Relaxed structures: Cmc21 K2Se3(100) on R-3 ZnTiO3(10-14)

1 cell of K2Se3(100) on 2 of ZnTiO3(10-14), with [001] along [20-2-1]; the film is strained by −1.7% and −2.1% in the plane and +1.3% along its normal. The learned potential PET-MAD placed the film on the substrate, for up to three pairs of terminations. DFT then relaxed up to 6 Å on each side of the interface, with the rest of the substrate held and the rest of the film rigid, and the same atoms of each slab alone.

The interface (24 K, 84 O, 36 Se, 28 Ti and 28 Zn atoms), relaxed in r2SCAN+rVV10:
200
Lattice="0 7.4494 0 -10.1388 0 0 0 0 56" pbc="T T F"
O -6.648 0.071 6.75
O -1.579 0.071 6.75
O -9.39 1.161 7.436
O -4.321 1.161 7.436
O -5.779 4.83 7.436
O -0.71 4.83 7.436
Ti -5.316 6.61 7.704
Ti -0.246 6.61 7.704
Zn -5.195 2.859 7.905
Zn -0.125 2.859 7.905
Ti -7.755 0.662 8.048
Ti -2.686 0.662 8.048
Zn -7.548 4.574 8.293
Zn -2.478 4.574 8.293
O -8.563 6.26 8.254
O -3.494 6.26 8.254
O -7.04 2.454 8.443
O -1.971 2.454 8.443
O -6.146 7.142 9.242
O -1.076 7.142 9.242
O -9.173 3.591 9.407
O -4.103 3.591 9.407
O -8.354 0.894 10.111
O -3.285 0.894 10.111
O -6.785 4.522 10.221
O -1.715 4.522 10.221
Ti -7.644 2.582 10.413
Ti -2.575 2.582 10.413
Zn -7.632 6.346 10.531
Zn -2.563 6.346 10.531
Zn -5.109 0.449 10.796
Zn -0.04 0.449 10.796
Ti -5.089 4.131 10.91
Ti -0.02 4.131 10.91
O -5.95 2.239 11.13
O -0.88 2.239 11.13
O -9.443 5.835 11.204
O -4.373 5.835 11.204
O -8.608 3.185 11.922
O -3.538 3.185 11.922
O -6.622 6.996 12.121
O -1.552 6.996 12.121
O -5.77 4.363 12.837
O -0.7 4.363 12.837
O -9.286 0.5 12.871
O -4.217 0.5 12.871
Ti -5.069 6.076 13.148
Ti 0 6.076 13.148
Zn -5.069 2.292 13.223
Zn 0 2.292 13.223
Zn -7.604 3.907 13.538
Zn -2.535 3.907 13.538
Ti -7.604 0.123 13.613
Ti -2.535 0.123 13.613
O -6.904 1.836 13.923
O -1.835 1.836 13.923
O -8.457 5.699 13.89
O -3.387 5.699 13.89
O -6.052 6.652 14.64
O -0.982 6.652 14.64
O -9.157 2.996 14.836
O -4.087 2.996 14.836
O -8.304 0.363 15.553
O -3.235 0.363 15.553
O -6.752 3.949 15.586
O -1.682 3.949 15.586
Ti -7.604 2.076 15.864
Ti -2.535 2.076 15.864
Zn -7.604 5.742 15.938
Zn -2.535 5.742 15.938
Ti -5.069 3.573 16.328
Ti 0 3.573 16.328
Zn -5.069 7.356 16.253
Zn 0 7.356 16.253
O -5.922 1.7 16.605
O -0.852 1.7 16.605
O -9.439 5.286 16.639
O -4.369 5.286 16.639
O -8.586 2.653 17.355
O -3.517 2.653 17.355
O -6.622 6.446 17.552
O -1.552 6.446 17.552
O -5.77 3.813 18.268
O -0.7 3.813 18.268
O -9.286 7.399 18.302
O -4.217 7.399 18.302
Ti -5.069 5.526 18.579
Ti 0 5.526 18.579
Zn -5.069 1.742 18.654
Zn 0 1.742 18.654
Zn -7.604 3.357 18.969
Zn -2.535 3.357 18.969
Ti -7.604 7.023 19.043
Ti -2.535 7.023 19.043
O -8.457 5.15 19.32
O -3.387 5.15 19.32
O -6.904 1.286 19.354
O -1.835 1.286 19.354
O -6.037 6.108 20.069
O -0.987 6.089 20.051
O -9.136 2.442 20.258
O -4.09 2.472 20.285
O -1.661 3.384 21.017
O -8.29 7.241 20.98
O -3.251 7.278 20.975
O -6.748 3.413 21.07
Ti -7.569 1.503 21.279
Ti -2.542 1.516 21.285
Zn -2.57 5.161 21.312
Zn -7.56 5.218 21.414
Ti -10.128 2.993 21.742
Zn -10.11 6.712 21.668
Zn -5.065 6.826 21.73
Ti -5.053 3.076 21.794
O -0.846 1.089 21.959
O -5.906 1.18 22.027
O -9.362 4.652 22.106
O -4.38 4.785 22.085
O -8.613 1.982 22.775
O -3.477 2.144 22.8
O -1.494 5.826 22.841
O -6.624 5.98 23.033
O -0.649 3.118 23.719
O -5.677 3.302 23.773
O -9.208 6.741 23.771
O -4.182 6.896 23.801
Zn -0.107 1.046 23.915
Ti -9.95 4.86 24.098
Ti -5.112 5.118 24.117
Zn -4.902 1.264 24.161
Zn -7.501 2.747 24.204
Zn -2.495 3.066 24.293
Ti -2.363 6.339 24.336
Ti -7.459 6.731 24.575
O -1.748 0.509 24.776
O -6.808 0.946 24.767
O -3.453 4.71 24.815
O -8.487 4.228 24.926
O -0.996 5.378 25.368
O -6.141 5.721 25.529
Se -3.335 1.886 26.258
Se -9.137 7.09 26.676
K -7.436 4.226 27.428
Se -4.221 3.648 27.683
K -4.949 7.004 27.77
K -1.023 4.761 27.853
Se -7.868 0.758 28.3
K -1.175 1.237 28.459
Se -4.211 2.626 29.805
Se -7.406 6.558 29.929
Se -9.055 2.847 30.081
Se -2.559 6.437 30.153
K -9.893 0.12 31.958
Se -2.941 0.54 31.959
K -6.645 1.738 31.961
K -1.764 3.829 31.959
Se -8.735 4.299 31.964
K -5.007 5.458 31.96
Se -9.265 2.893 33.83
Se -2.368 6.607 33.829
Se -7.441 6.604 33.949
Se -4.189 2.9 33.953
K -4.823 0.12 35.821
Se -8.01 0.54 35.822
K -1.575 1.738 35.824
K -6.833 3.829 35.821
Se -3.665 4.299 35.827
K -10.076 5.458 35.822
Se -4.196 2.893 37.693
Se -7.437 6.607 37.692
Se -9.258 2.9 37.816
Se -2.372 6.604 37.812
K -9.893 0.12 39.684
Se -2.941 0.54 39.685
K -6.645 1.738 39.687
K -1.764 3.829 39.684
Se -8.735 4.299 39.69
K -5.007 5.458 39.685
Se -9.265 2.893 41.556
Se -2.368 6.607 41.555
Se -4.189 2.9 41.679
Se -7.441 6.604 41.675
K -4.823 0.12 43.547
Se -8.01 0.54 43.548
K -1.575 1.738 43.549
K -6.833 3.829 43.547
K -10.076 5.458 43.548
Se -3.665 4.299 43.553
Se -4.115 2.855 45.424
Se -7.537 6.568 45.424
Se -9.276 2.838 45.535
Se -2.384 6.562 45.529
K -6.515 1.631 47.219
K -5.133 5.355 47.235
Se -3.076 0.412 47.412
Se -8.578 4.121 47.426
K -1.642 3.656 47.671
K -10.014 7.379 47.662
Se -2.832 6.416 49.248
Se -8.799 2.662 49.257

The strained slab of Cmc21 K2Se3(100) alone (24 K and 36 Se atoms), relaxed in r2SCAN+rVV10:
60
Lattice="0 7.4494 0 -10.1388 0 0 0 0 38.4" pbc="T T F"
Se -3.779 2.603 7.733
Se -7.822 6.343 7.735
K -6.678 3.584 9.29
K -4.932 7.31 9.299
Se -8.113 0.336 9.565
Se -3.498 4.052 9.56
K -1.446 1.561 9.743
K -0.023 5.288 9.724
Se -4.205 2.748 11.438
Se -7.409 6.478 11.441
Se -9.166 2.769 11.55
Se -2.442 6.472 11.543
K -9.867 0.05 13.407
Se -2.914 0.469 13.408
K -6.619 1.668 13.41
K -1.738 3.759 13.408
Se -8.708 4.228 13.413
K -4.981 5.388 13.409
Se -9.239 2.823 15.279
Se -2.342 6.536 15.278
Se -4.163 2.83 15.402
Se -7.415 6.534 15.398
K -4.797 0.05 17.27
Se -7.984 0.469 17.271
K -1.549 1.668 17.273
K -6.807 3.759 17.27
Se -3.639 4.228 17.276
K -10.05 5.388 17.271
Se -4.17 2.823 19.142
Se -7.411 6.536 19.141
Se -9.232 2.83 19.265
Se -2.346 6.534 19.261
K -9.867 0.05 21.133
Se -2.914 0.469 21.134
K -6.619 1.668 21.136
K -1.738 3.759 21.133
Se -8.708 4.228 21.139
K -4.981 5.388 21.134
Se -9.239 2.823 23.005
Se -2.342 6.536 23.003
Se -4.163 2.83 23.128
Se -7.415 6.534 23.124
K -4.797 0.05 24.996
Se -7.984 0.469 24.997
K -1.549 1.668 24.998
K -6.807 3.759 24.996
Se -3.639 4.228 25.002
K -10.05 5.388 24.997
Se -4.089 2.785 26.873
Se -7.51 6.498 26.873
Se -9.25 2.767 26.984
Se -2.358 6.492 26.978
K -6.489 1.56 28.669
K -5.106 5.285 28.684
Se -3.049 0.341 28.861
Se -8.551 4.051 28.875
K -1.616 3.585 29.12
K -9.988 7.308 29.111
Se -8.773 2.592 30.706
Se -2.806 6.346 30.697
